Relaxed structures from a DFT study of an adatom of Ga on free-standing monolayer GaSe

They can include metastable forms and reference structures, such as a clean host or a free molecule. Learned potentials proposed many of the starting structures, and made any amorphous part.

A slab (Ga73Se72, charge +1), relaxed in r2SCAN+rVV10:
145
Lattice="22.5035 0 0 -11.2517 19.4886 0 0 0 21" pbc="T T F"
Se 0.001 2.199 7.135
Se -9.347 18.388 7.134
Se 9.347 18.388 7.133
Se 3.763 2.171 7.169
Se 7.506 2.166 7.189
Se 11.251 2.165 7.19
Se 14.996 2.166 7.188
Se 18.741 2.171 7.166
Se -1.879 5.424 7.183
Se 1.88 5.424 7.183
Se 5.63 5.417 7.189
Se 9.378 5.414 7.189
Se 13.125 5.414 7.189
Se 16.874 5.417 7.188
Se -3.751 8.665 7.191
Se 0 8.665 7.19
Se 3.751 8.664 7.191
Se 7.5 8.661 7.19
Se 11.251 8.659 7.189
Se 15.003 8.661 7.19
Se -5.624 11.908 7.191
Se -1.875 11.91 7.194
Se 1.874 11.91 7.194
Se 5.623 11.907 7.191
Se 9.374 11.904 7.188
Se 13.129 11.904 7.188
Se -7.494 15.148 7.183
Se 7.493 15.148 7.182
Se 11.251 15.143 7.167
Se -3.747 15.155 7.19
Se -0.001 15.157 7.193
Se 3.746 15.155 7.189
Se -5.614 18.404 7.184
Se -1.873 18.405 7.191
Se 1.872 18.404 7.191
Se 5.614 18.403 7.182
Ga 0 -0.002 8.18
Ga 3.761 0.004 8.312
Ga 7.512 0.003 8.35
Ga 14.991 0.003 8.348
Ga 18.741 0.005 8.309
Ga 1.886 3.255 8.311
Ga 5.639 3.255 8.344
Ga 16.865 3.255 8.342
Ga 20.618 3.254 8.309
Ga 0 6.504 8.342
Ga 3.759 6.504 8.35
Ga 18.744 6.504 8.348
Ga 7.498 12.981 8.349
Ga 11.251 12.977 8.342
Ga 15.004 12.981 8.349
Ga -5.619 16.236 8.343
Ga 5.618 16.236 8.341
Ga 9.374 16.228 8.309
Ga 13.128 16.228 8.309
Ga 11.252 0.002 8.353
Ga 9.382 3.252 8.351
Ga 13.121 3.252 8.351
Ga 7.507 6.499 8.351
Ga 11.252 6.496 8.352
Ga 14.996 6.499 8.351
Ga -1.876 9.746 8.353
Ga 1.876 9.746 8.353
Ga 5.627 9.743 8.353
Ga 9.377 9.737 8.351
Ga 13.126 9.737 8.351
Ga 16.876 9.743 8.353
Ga -3.749 12.99 8.354
Ga 0 12.992 8.355
Ga 3.749 12.99 8.353
Ga -1.873 16.24 8.354
Ga 1.872 16.24 8.353
Ga 0 0.003 10.589
Ga 3.804 0.039 10.747
Ga 18.698 0.038 10.744
Ga 1.936 3.275 10.746
Ga 20.568 3.275 10.745
Ga 9.384 16.174 10.744
Ga 13.12 16.173 10.744
Ga 7.514 0.004 10.782
Ga 11.251 0.002 10.786
Ga 14.989 0.005 10.78
Ga 5.653 3.264 10.778
Ga 9.385 3.253 10.784
Ga 13.119 3.253 10.784
Ga 16.849 3.264 10.776
Ga 0 6.502 10.773
Ga 3.761 6.504 10.782
Ga 7.509 6.5 10.784
Ga 11.251 6.496 10.785
Ga 14.993 6.5 10.784
Ga 18.742 6.504 10.781
Ga -1.876 9.745 10.786
Ga 1.876 9.745 10.786
Ga 5.628 9.743 10.786
Ga 9.377 9.735 10.784
Ga 13.126 9.734 10.783
Ga 16.875 9.743 10.786
Ga -3.75 12.991 10.786
Ga 0 12.992 10.788
Ga 3.75 12.991 10.786
Ga 7.5 12.979 10.781
Ga 11.252 12.959 10.776
Ga 15.004 12.979 10.782
Ga -5.621 16.237 10.774
Ga -1.874 16.24 10.786
Ga 1.873 16.24 10.785
Ga 5.621 16.238 10.772
Se -0.001 2.136 11.842
Se -9.404 18.421 11.84
Se 9.403 18.421 11.84
Se 3.762 2.172 11.941
Se 7.506 2.167 11.946
Se 11.252 2.166 11.95
Se 14.997 2.167 11.945
Se 18.741 2.172 11.937
Se -1.875 5.406 11.935
Se 1.874 5.406 11.936
Se 5.63 5.416 11.946
Se 9.377 5.414 11.949
Se 13.125 5.414 11.949
Se 16.873 5.416 11.945
Se -3.751 8.66 11.949
Se 0 8.655 11.946
Se 3.751 8.66 11.949
Se 7.502 8.661 11.949
Se 11.251 8.66 11.949
Se 15.001 8.661 11.949
Se -5.627 11.91 11.949
Se -1.876 11.909 11.95
Se 1.876 11.909 11.949
Se 5.627 11.91 11.949
Se 9.376 11.905 11.945
Se 13.128 11.904 11.946
Se 11.252 15.144 11.939
Se -7.508 15.162 11.936
Se -3.756 15.16 11.946
Se 0 15.158 11.95
Se 3.757 15.161 11.944
Se 7.508 15.163 11.935
Se -5.633 18.409 11.937
Se -1.876 18.406 11.95
Se 1.876 18.406 11.948
Se 5.633 18.409 11.935
Ga -0.002 0.006 13.867

A slab (Ga73Se72, charge +1), relaxed in r2SCAN+rVV10:
145
Lattice="22.5035 0 0 -11.2517 19.4886 0 0 0 21" pbc="T T F"
Se 0.011 2.171 7.16
Se 3.76 2.167 7.192
Se 7.504 2.167 7.197
Se 11.25 2.167 7.198
Se 14.994 2.168 7.193
Se 18.743 2.172 7.163
Se -1.875 5.437 7.159
Se 1.881 5.42 7.192
Se 5.63 5.416 7.199
Se 9.377 5.415 7.2
Se 13.125 5.416 7.199
Se 16.873 5.42 7.194
Se -3.753 8.668 7.192
Se 0.003 8.668 7.192
Se 3.753 8.664 7.197
Se 7.503 8.662 7.2
Se 11.252 8.661 7.2
Se 15.001 8.663 7.198
Se -5.625 11.91 7.196
Se -1.875 11.912 7.195
Se 1.875 11.91 7.196
Se 5.626 11.908 7.197
Se 9.377 11.906 7.198
Se 13.128 11.907 7.197
Se 7.499 15.15 7.192
Se 11.255 15.15 7.192
Se -7.496 15.153 7.191
Se -3.748 15.157 7.195
Se -0.001 15.157 7.195
Se 3.747 15.153 7.192
Se -9.356 18.395 7.158
Se -5.619 18.406 7.192
Se -1.875 18.406 7.196
Se 1.87 18.406 7.193
Se 5.607 18.395 7.16
Se 9.377 18.395 7.159
Ga -1.874 3.267 8.277
Ga 1.883 3.252 8.324
Ga 16.87 3.252 8.328
Ga -3.751 6.506 8.341
Ga 0.001 6.505 8.339
Ga -9.369 16.235 8.339
Ga 5.62 16.235 8.341
Ga 9.376 16.234 8.325
Ga -11.235 19.479 8.275
Ga -7.493 19.485 8.34
Ga 3.743 19.487 8.34
Ga 7.486 19.48 8.277
Ga 7.507 0.002 8.357
Ga 11.248 0.001 8.357
Ga 5.637 3.253 8.356
Ga 9.377 3.252 8.36
Ga 13.117 3.254 8.358
Ga 3.761 6.504 8.356
Ga 7.506 6.499 8.361
Ga 11.249 6.499 8.362
Ga 14.993 6.503 8.358
Ga -5.629 9.748 8.357
Ga -1.875 9.749 8.353
Ga 1.879 9.748 8.356
Ga 5.629 9.743 8.36
Ga 9.377 9.74 8.362
Ga 13.125 9.743 8.36
Ga -7.499 12.988 8.357
Ga -3.75 12.993 8.357
Ga 0 12.993 8.357
Ga 3.75 12.989 8.357
Ga 7.501 12.981 8.357
Ga 11.253 12.981 8.356
Ga -5.621 16.238 8.353
Ga -1.874 16.241 8.357
Ga 1.872 16.239 8.353
Ga -1.877 3.302 10.7
Ga -11.205 19.461 10.699
Ga 7.457 19.462 10.7
Ga 3.764 0 10.773
Ga 7.506 0.001 10.789
Ga 11.248 0 10.789
Ga 14.989 0.001 10.773
Ga 1.955 3.294 10.761
Ga 5.646 3.256 10.789
Ga 9.377 3.252 10.793
Ga 13.109 3.256 10.79
Ga 16.802 3.292 10.766
Ga -3.756 6.509 10.773
Ga 0.006 6.509 10.771
Ga 3.767 6.509 10.789
Ga 7.507 6.5 10.794
Ga 11.248 6.499 10.794
Ga 14.987 6.509 10.791
Ga -5.628 9.749 10.789
Ga -1.875 9.749 10.784
Ga 1.879 9.748 10.788
Ga 5.629 9.743 10.792
Ga 9.377 9.739 10.794
Ga 13.125 9.743 10.793
Ga -7.499 12.989 10.788
Ga -3.749 12.994 10.789
Ga 0 12.993 10.789
Ga 3.749 12.989 10.789
Ga 7.499 12.973 10.789
Ga 11.255 12.972 10.789
Ga -9.368 16.228 10.771
Ga -5.621 16.239 10.784
Ga -1.875 16.24 10.789
Ga 1.872 16.239 10.785
Ga 5.619 16.23 10.773
Ga 9.377 16.151 10.762
Se -0.009 2.16 11.861
Se 3.758 2.163 11.948
Se 14.995 2.163 11.949
Se 18.763 2.16 11.861
Se -1.875 5.407 11.931
Se 1.877 5.422 11.947
Se 16.878 5.422 11.949
Se -3.749 8.659 11.946
Se 0 8.659 11.945
Se -7.503 15.161 11.945
Se 3.754 15.161 11.946
Se 7.496 15.153 11.948
Se 11.258 15.154 11.947
Se -9.382 18.409 11.93
Se -5.629 18.407 11.945
Se 1.88 18.407 11.946
Se 5.633 18.41 11.931
Se 9.377 18.417 11.862
Se 7.504 2.164 11.955
Se 11.25 2.164 11.956
Se 5.628 5.415 11.955
Se 9.377 5.414 11.958
Se 13.125 5.415 11.956
Se 3.751 8.665 11.955
Se 7.501 8.662 11.957
Se 11.252 8.662 11.958
Se 15.003 8.665 11.956
Se -5.624 11.911 11.952
Se -1.875 11.909 11.951
Se 1.875 11.91 11.952
Se 5.624 11.909 11.955
Se 9.377 11.908 11.956
Se 13.13 11.909 11.955
Se -3.752 15.159 11.951
Se 0.002 15.159 11.951
Se -1.875 18.405 11.953
Ga 20.66 1.084 13.842

A slab (Ga73Se72, net moment 1 μB), relaxed in r2SCAN+rVV10:
145
Lattice="22.5035 0 0 -11.2517 19.4886 0 0 0 21" pbc="T T F"
Se 3.791 2.131 7.072
Se 0.052 2.195 7.121
Se 7.517 2.162 7.141
Se 5.623 5.412 7.131
Se 9.379 5.413 7.147
Se 1.865 5.465 7.072
Se 3.755 8.677 7.141
Se 7.502 8.664 7.147
Se 11.262 2.163 7.154
Se 15.012 2.165 7.167
Se 18.782 2.18 7.194
Se -1.876 5.414 7.169
Se 13.129 5.413 7.165
Se 16.877 5.417 7.165
Se -3.751 8.661 7.167
Se -0.005 8.674 7.152
Se 11.253 8.663 7.159
Se 15.003 8.661 7.168
Se -5.627 11.909 7.169
Se -1.877 11.913 7.163
Se 1.876 11.918 7.156
Se 5.629 11.919 7.155
Se 9.377 11.912 7.165
Se 13.127 11.91 7.168
Se -7.502 15.157 7.166
Se -3.748 15.154 7.162
Se 0.002 15.159 7.163
Se 3.754 15.162 7.167
Se 7.505 15.167 7.167
Se 11.254 15.155 7.165
Se -9.376 18.405 7.17
Se -5.618 18.396 7.152
Se -1.868 18.402 7.156
Se 1.88 18.407 7.167
Se 5.622 18.404 7.151
Se 9.404 18.423 7.195
Ga 3.764 0.012 8.3
Ga 7.505 0.001 8.307
Ga 11.252 0.001 8.319
Ga 15.006 0 8.324
Ga 0.039 0.067 8.322
Ga -1.797 3.249 8.321
Ga 5.615 3.236 8.279
Ga 9.379 3.247 8.308
Ga 13.128 3.246 8.321
Ga 1.971 3.303 8.279
Ga 16.885 3.254 8.32
Ga -3.749 6.496 8.325
Ga 0.018 6.501 8.3
Ga 3.734 6.493 8.28
Ga 7.493 6.491 8.298
Ga 11.246 6.495 8.315
Ga 15 6.497 8.327
Ga -5.625 9.744 8.327
Ga -1.873 9.748 8.322
Ga 1.879 9.747 8.308
Ga 5.626 9.747 8.309
Ga 9.373 9.739 8.316
Ga 13.125 9.743 8.324
Ga -7.501 12.993 8.327
Ga -3.749 12.993 8.326
Ga 0 12.993 8.322
Ga 3.752 12.991 8.32
Ga 7.5 12.994 8.321
Ga 11.251 12.99 8.327
Ga -9.376 16.242 8.325
Ga -5.621 16.24 8.321
Ga -1.875 16.241 8.321
Ga 1.875 16.24 8.325
Ga 5.627 16.244 8.325
Ga 9.385 16.243 8.32
Ga 7.497 19.486 8.295
Ga 3.758 0.021 10.735
Ga 7.5 0.005 10.739
Ga 1.818 3.215 10.719
Ga 5.591 3.241 10.711
Ga 9.365 3.246 10.739
Ga 0.022 6.492 10.736
Ga 3.727 6.469 10.712
Ga 7.49 6.489 10.729
Ga 11.24 6.495 10.747
Ga 1.879 9.74 10.74
Ga 5.618 9.735 10.74
Ga 9.369 9.735 10.747
Ga 7.457 19.462 10.717
Ga 0.029 0.049 10.755
Ga 11.244 0.002 10.751
Ga -1.818 3.249 10.754
Ga 13.107 3.247 10.752
Ga 16.807 3.273 10.753
Ga 14.993 6.5 10.759
Ga 18.752 6.492 10.755
Ga -5.626 9.743 10.759
Ga -1.873 9.742 10.753
Ga 13.122 9.741 10.756
Ga -7.502 12.993 10.759
Ga -3.75 12.993 10.757
Ga -0.001 12.989 10.753
Ga 3.748 12.984 10.751
Ga 7.49 12.975 10.753
Ga 11.25 12.982 10.759
Ga -5.627 16.244 10.752
Ga -1.879 16.241 10.753
Ga 1.868 16.236 10.756
Ga 5.616 16.233 10.759
Ga 9.362 16.167 10.753
Ga 13.123 16.242 10.755
Ga 3.739 19.483 10.758
Se 3.737 2.173 11.894
Se 7.485 2.172 11.885
Se 11.238 2.166 11.912
Se 14.976 2.16 11.926
Se 18.74 2.164 11.858
Se -1.865 5.414 11.902
Se 1.875 5.398 11.894
Se 5.612 5.406 11.873
Se 9.364 5.412 11.899
Se 13.117 5.413 11.911
Se 16.872 5.417 11.927
Se 3.748 8.645 11.886
Se -3.75 8.656 11.916
Se 0.005 8.658 11.901
Se 7.494 8.651 11.899
Se 11.245 8.658 11.911
Se 14.999 8.662 11.919
Se -5.627 11.909 11.918
Se -1.876 11.907 11.916
Se 1.874 11.904 11.909
Se 5.619 11.897 11.912
Se 9.371 11.901 11.912
Se 13.126 11.906 11.919
Se 7.483 15.137 11.927
Se -7.505 15.161 11.916
Se -3.753 15.159 11.916
Se -0.005 15.155 11.915
Se 3.745 15.152 11.915
Se 11.252 15.15 11.927
Se -9.371 18.415 11.902
Se -5.626 18.412 11.901
Se -1.881 18.408 11.909
Se 1.868 18.404 11.914
Se 5.618 18.402 11.931
Se 9.369 18.395 11.86
Se -0.114 2.1 12.089
Ga 20.295 0.894 13.928

A slab (Ga73Se72, net moment 1 μB), relaxed in r2SCAN+rVV10:
145
Lattice="22.5035 0 0 -11.2517 19.4886 0 0 0 21" pbc="T T F"
Se 14.999 2.165 7.136
Se 18.756 2.22 7.078
Se 13.118 5.417 7.15
Se 16.865 5.431 7.144
Se 1.853 18.403 7.145
Se 5.576 18.371 7.07
Se 9.314 18.435 7.129
Se -0.008 2.165 7.178
Se 3.742 2.167 7.173
Se 7.491 2.165 7.169
Se 11.241 2.166 7.15
Se -1.877 5.427 7.158
Se 1.868 5.411 7.172
Se 5.617 5.412 7.172
Se 9.367 5.415 7.163
Se -3.758 8.671 7.159
Se -0.004 8.666 7.165
Se 3.744 8.661 7.173
Se 7.494 8.662 7.172
Se 11.244 8.664 7.168
Se 14.992 8.672 7.156
Se -5.636 11.915 7.168
Se -1.883 11.912 7.165
Se 1.868 11.907 7.166
Se 5.621 11.91 7.171
Se 9.366 11.907 7.169
Se 13.116 11.918 7.169
Se 3.737 15.148 7.156
Se -7.504 15.157 7.154
Se -3.762 15.16 7.169
Se -0.013 15.155 7.158
Se 7.498 15.158 7.18
Se 11.217 15.175 7.202
Se -9.416 18.422 7.204
Se -5.645 18.406 7.173
Se -1.893 18.405 7.159
Ga 3.733 0.005 8.328
Ga 7.493 -0.001 8.326
Ga 11.243 0 8.312
Ga 22.411 0 8.332
Ga 18.643 0.058 8.283
Ga 1.864 3.247 8.333
Ga 5.62 3.249 8.332
Ga 9.375 3.247 8.319
Ga 13.127 3.244 8.302
Ga 16.887 3.247 8.285
Ga 20.603 3.255 8.308
Ga -0.009 6.502 8.326
Ga 3.741 6.496 8.332
Ga 7.495 6.495 8.328
Ga 11.248 6.492 8.319
Ga 14.994 6.5 8.311
Ga 18.742 6.501 8.311
Ga -1.882 9.746 8.323
Ga 1.867 9.747 8.329
Ga 5.618 9.746 8.331
Ga 9.369 9.742 8.33
Ga 13.121 9.746 8.323
Ga 16.869 9.744 8.321
Ga -3.757 12.993 8.326
Ga -0.007 12.994 8.324
Ga 3.74 12.994 8.326
Ga 7.494 12.993 8.331
Ga 11.236 12.993 8.323
Ga 14.994 12.996 8.326
Ga -5.636 16.24 8.328
Ga -1.881 16.243 8.322
Ga 1.865 16.243 8.311
Ga 13.125 16.238 8.301
Ga 5.606 16.256 8.304
Ga 9.334 16.31 8.333
Ga 3.757 19.476 8.283
Ga 11.26 -0.001 10.743
Ga 13.131 3.242 10.733
Ga 16.892 3.226 10.717
Ga 20.598 3.248 10.744
Ga 15.002 6.489 10.742
Ga 18.741 6.494 10.743
Ga -9.337 16.211 10.722
Ga 1.873 16.247 10.742
Ga 5.616 16.267 10.74
Ga 3.787 19.482 10.715
Ga 7.565 19.47 10.724
Ga 3.815 0.026 10.761
Ga 7.516 0 10.757
Ga 22.436 0 10.766
Ga 1.865 3.244 10.763
Ga 9.381 3.247 10.751
Ga 5.627 3.252 10.764
Ga -0.009 6.497 10.757
Ga 3.742 6.495 10.763
Ga 7.498 6.493 10.76
Ga 11.252 6.487 10.75
Ga -1.881 9.742 10.755
Ga 1.868 9.748 10.76
Ga 5.62 9.746 10.763
Ga 9.371 9.733 10.763
Ga 13.131 9.727 10.755
Ga 16.873 9.737 10.752
Ga 11.259 12.913 10.756
Ga -7.497 12.984 10.759
Ga -3.75 12.989 10.757
Ga -0.002 12.995 10.756
Ga 3.747 12.999 10.757
Ga 7.499 12.993 10.761
Ga -5.62 16.235 10.761
Ga -1.872 16.243 10.754
Ga 9.346 16.291 10.768
Se -0.02 2.167 11.912
Se 3.749 2.171 11.934
Se 7.504 2.165 11.916
Se 11.257 2.165 11.903
Se 15.009 2.158 11.877
Se 18.743 2.161 11.904
Se -1.887 5.416 11.906
Se 1.866 5.41 11.921
Se 5.622 5.415 11.923
Se 9.375 5.41 11.914
Se 13.127 5.404 11.902
Se 16.871 5.402 11.89
Se -3.757 8.658 11.911
Se -0.006 8.663 11.919
Se 3.744 8.662 11.921
Se 7.495 8.658 11.922
Se 11.251 8.653 11.915
Se 15.002 8.651 11.914
Se -5.626 11.904 11.916
Se -1.876 11.909 11.916
Se 1.872 11.914 11.919
Se 5.623 11.913 11.921
Se 9.37 11.9 11.933
Se 13.14 11.889 11.929
Se 11.255 15.141 11.864
Se -7.498 15.151 11.935
Se -3.748 15.157 11.917
Se 0.001 15.162 11.912
Se 3.748 15.168 11.904
Se 7.49 15.166 11.907
Se -9.368 18.401 11.865
Se -5.605 18.4 11.931
Se -1.866 18.407 11.915
Se 1.889 18.414 11.888
Se 5.644 18.419 11.897
Se 9.492 18.335 12.112
Ga 11.564 17.142 13.93

A slab (Ga73Se72, net moment 1 μB), relaxed in r2SCAN+rVV10:
145
Lattice="22.5035 0 0 -11.2517 19.4886 0 0 0 21" pbc="T T F"
Se 0 2.181 7.106
Se 3.746 2.172 7.115
Se 7.499 2.175 7.118
Se 11.251 2.174 7.114
Se 15.003 2.175 7.118
Se 18.757 2.172 7.113
Se -1.874 5.419 7.12
Se 1.874 5.419 7.12
Se 5.622 5.419 7.111
Se 9.375 5.422 7.108
Se 13.127 5.422 7.107
Se 16.881 5.419 7.11
Se -3.746 8.668 7.113
Se 0 8.669 7.118
Se 3.746 8.668 7.114
Se 7.495 8.665 7.104
Se 11.251 8.673 7.098
Se 15.008 8.665 7.103
Se -5.618 11.916 7.109
Se -1.873 11.919 7.117
Se 1.873 11.919 7.117
Se 5.618 11.916 7.11
Se 9.348 11.91 7.07
Se 13.154 11.91 7.07
Se 11.251 15.129 7.078
Se -7.496 15.165 7.117
Se -3.751 15.168 7.119
Se 0 15.168 7.121
Se 3.751 15.168 7.12
Se 7.496 15.166 7.117
Se -9.375 18.393 7.139
Se -5.622 18.415 7.113
Se -1.876 18.416 7.12
Se 1.876 18.416 7.12
Se 5.621 18.415 7.113
Se 9.373 18.393 7.14
Ga -0.001 0.015 8.248
Ga 3.756 0.007 8.273
Ga 7.502 0.011 8.278
Ga 11.251 0.011 8.278
Ga 15.002 0.011 8.278
Ga 18.745 0.007 8.273
Ga -1.876 3.255 8.278
Ga 1.875 3.255 8.279
Ga 5.623 3.258 8.275
Ga 9.377 3.262 8.272
Ga 13.125 3.262 8.272
Ga 16.88 3.258 8.273
Ga -3.752 6.504 8.274
Ga 0 6.505 8.28
Ga 3.751 6.504 8.275
Ga 7.499 6.505 8.269
Ga 11.251 6.512 8.262
Ga 15.003 6.505 8.268
Ga -5.626 9.751 8.267
Ga -1.875 9.753 8.276
Ga 1.875 9.753 8.277
Ga 5.625 9.751 8.268
Ga 9.374 9.761 8.254
Ga 13.129 9.761 8.253
Ga 11.251 12.944 8.254
Ga -7.502 12.991 8.263
Ga -3.75 12.999 8.275
Ga 0 13.001 8.279
Ga 3.75 12.999 8.276
Ga 7.501 12.992 8.265
Ga -1.876 16.25 8.279
Ga 1.876 16.25 8.28
Ga 9.399 16.2 8.269
Ga 13.103 16.2 8.268
Ga -5.626 16.251 8.276
Ga 5.625 16.251 8.277
Ga 7.506 0.014 10.71
Ga 11.252 0.014 10.71
Ga 14.997 0.014 10.71
Ga 0 0.052 10.671
Ga 3.796 0.054 10.708
Ga 18.708 0.055 10.708
Ga -1.874 3.269 10.712
Ga 1.873 3.269 10.713
Ga 5.631 3.27 10.706
Ga 9.379 3.265 10.704
Ga 13.124 3.265 10.703
Ga 16.872 3.27 10.705
Ga -3.755 6.509 10.706
Ga 0 6.513 10.711
Ga 3.755 6.508 10.707
Ga 7.504 6.514 10.7
Ga 11.252 6.514 10.694
Ga 14.999 6.514 10.699
Ga -5.629 9.752 10.699
Ga -1.877 9.756 10.708
Ga 1.877 9.756 10.708
Ga 5.629 9.752 10.7
Ga 9.386 9.774 10.685
Ga 13.118 9.774 10.684
Ga -3.752 13.001 10.707
Ga 0 13.002 10.71
Ga 3.752 13.002 10.708
Ga 7.506 12.989 10.698
Ga 14.998 12.988 10.697
Ga 11.254 13.05 10.693
Ga 9.395 16.196 10.701
Ga 13.109 16.196 10.7
Ga -5.628 16.253 10.706
Ga -1.876 16.251 10.711
Ga 1.876 16.252 10.711
Ga 5.628 16.254 10.708
Se 11.252 8.68 11.847
Se -9.379 18.409 11.818
Se 9.379 18.409 11.818
Se 0 2.175 11.886
Se 3.755 2.199 11.881
Se 7.504 2.181 11.865
Se 11.252 2.181 11.866
Se 15 2.182 11.865
Se 18.747 2.2 11.88
Se -1.878 5.43 11.87
Se 1.877 5.43 11.87
Se 5.631 5.431 11.867
Se 9.38 5.43 11.859
Se 13.124 5.43 11.859
Se 16.872 5.431 11.866
Se -3.754 8.673 11.864
Se 0 8.678 11.87
Se 3.753 8.673 11.865
Se 7.51 8.679 11.851
Se 14.994 8.678 11.851
Se -5.627 11.915 11.861
Se -1.877 11.921 11.869
Se 1.876 11.921 11.87
Se 5.627 11.916 11.862
Se 9.386 11.926 11.854
Se 13.12 11.924 11.854
Se -7.503 15.158 11.86
Se -3.755 15.17 11.867
Se 0 15.168 11.87
Se 3.754 15.171 11.868
Se 7.503 15.159 11.861
Se -5.621 18.418 11.877
Se -1.874 18.418 11.871
Se 1.874 18.418 11.872
Se 5.621 18.419 11.877
Se 11.252 15.235 11.976
Ga 11.249 17.976 13.93

A slab (Ga73Se72, charge +1), relaxed in HSE06:
145
Lattice="22.6561 0 0 -11.328 19.6207 0 0 0 21" pbc="T T F"
Se 0 2.214 7.102
Se 3.787 2.187 7.137
Se 18.869 2.187 7.138
Se 11.328 15.248 7.138
Se -9.411 18.515 7.103
Se 9.411 18.514 7.103
Se 7.557 2.182 7.155
Se 11.328 2.18 7.156
Se 15.099 2.182 7.155
Se -1.892 5.461 7.151
Se 1.892 5.461 7.151
Se 5.668 5.455 7.155
Se 9.442 5.452 7.155
Se 13.215 5.451 7.156
Se 16.988 5.455 7.155
Se -3.777 8.723 7.158
Se 0 8.724 7.156
Se 3.777 8.723 7.158
Se 7.552 8.721 7.157
Se 11.328 8.719 7.156
Se 15.104 8.721 7.157
Se -5.663 11.989 7.158
Se -1.888 11.991 7.159
Se 1.888 11.991 7.159
Se 5.663 11.989 7.158
Se 9.438 11.986 7.155
Se 13.218 11.986 7.155
Se -7.545 15.253 7.151
Se -3.773 15.259 7.156
Se 0 15.261 7.159
Se 3.773 15.259 7.157
Se 7.545 15.253 7.152
Se -5.653 18.53 7.151
Se -1.885 18.531 7.158
Se 1.886 18.531 7.158
Se 5.653 18.529 7.152
Ga 0 0.001 8.143
Ga 3.787 0.005 8.272
Ga 7.562 0.004 8.308
Ga 11.328 0.003 8.312
Ga 15.094 0.004 8.309
Ga 18.869 0.005 8.273
Ga 1.897 3.277 8.272
Ga 5.677 3.278 8.302
Ga 9.446 3.275 8.31
Ga 13.211 3.275 8.31
Ga 16.979 3.278 8.303
Ga 20.759 3.277 8.272
Ga 0 6.549 8.303
Ga 3.785 6.548 8.309
Ga 7.559 6.543 8.31
Ga 11.328 6.541 8.311
Ga 15.098 6.543 8.31
Ga 18.872 6.548 8.309
Ga -1.889 9.813 8.312
Ga 1.889 9.813 8.312
Ga 5.666 9.81 8.313
Ga 9.441 9.804 8.311
Ga 13.215 9.804 8.31
Ga 16.99 9.81 8.312
Ga -3.775 13.079 8.312
Ga 0 13.081 8.313
Ga 3.775 13.079 8.312
Ga 7.55 13.07 8.309
Ga 11.328 13.066 8.303
Ga 15.106 13.07 8.309
Ga -5.657 16.347 8.303
Ga 5.657 16.347 8.304
Ga 9.439 16.34 8.273
Ga 13.217 16.34 8.273
Ga -1.885 16.351 8.312
Ga 1.886 16.351 8.312
Ga 0 0 10.576
Ga 3.829 0.038 10.732
Ga 18.827 0.037 10.733
Ga 1.947 3.298 10.732
Ga 20.71 3.298 10.733
Ga 9.446 16.286 10.733
Ga 13.21 16.286 10.733
Ga 7.565 0.006 10.766
Ga 11.328 0.004 10.77
Ga 15.091 0.006 10.766
Ga 5.694 3.288 10.761
Ga 9.448 3.276 10.767
Ga 13.208 3.276 10.768
Ga 16.962 3.288 10.761
Ga 0 6.546 10.759
Ga 3.788 6.549 10.766
Ga 7.561 6.545 10.767
Ga 11.328 6.541 10.768
Ga 15.095 6.545 10.768
Ga 18.868 6.549 10.766
Ga -1.889 9.812 10.769
Ga 1.889 9.812 10.769
Ga 5.667 9.809 10.77
Ga 9.441 9.801 10.768
Ga 13.215 9.801 10.768
Ga 16.989 9.809 10.77
Ga 11.328 13.046 10.761
Ga -3.775 13.08 10.769
Ga 0 13.081 10.77
Ga 3.775 13.079 10.769
Ga 7.551 13.067 10.766
Ga 15.105 13.067 10.766
Ga -5.659 16.348 10.759
Ga 5.659 16.348 10.759
Ga -1.886 16.351 10.769
Ga 1.886 16.351 10.769
Se 0 2.147 11.824
Se -9.469 18.548 11.825
Se 9.469 18.548 11.825
Se 3.79 2.189 11.916
Se 7.558 2.183 11.923
Se 11.328 2.181 11.926
Se 15.098 2.183 11.924
Se 18.867 2.188 11.916
Se -1.888 5.444 11.915
Se 1.888 5.444 11.914
Se 5.669 5.454 11.924
Se 9.442 5.452 11.925
Se 13.214 5.452 11.925
Se 16.987 5.454 11.924
Se -3.776 8.72 11.925
Se 0 8.715 11.922
Se 3.776 8.72 11.925
Se 7.553 8.72 11.926
Se 11.328 8.719 11.926
Se 15.103 8.72 11.926
Se -5.665 11.991 11.925
Se -1.888 11.991 11.925
Se 1.888 11.99 11.925
Se 5.665 11.991 11.926
Se 9.439 11.985 11.924
Se 13.217 11.985 11.924
Se 11.328 15.245 11.917
Se -7.558 15.264 11.915
Se -3.781 15.264 11.922
Se 0 15.262 11.925
Se 3.781 15.264 11.922
Se 7.558 15.264 11.915
Se -5.67 18.535 11.914
Se -1.889 18.532 11.925
Se 1.889 18.531 11.926
Se 5.67 18.535 11.915
Ga 0 0.003 13.898
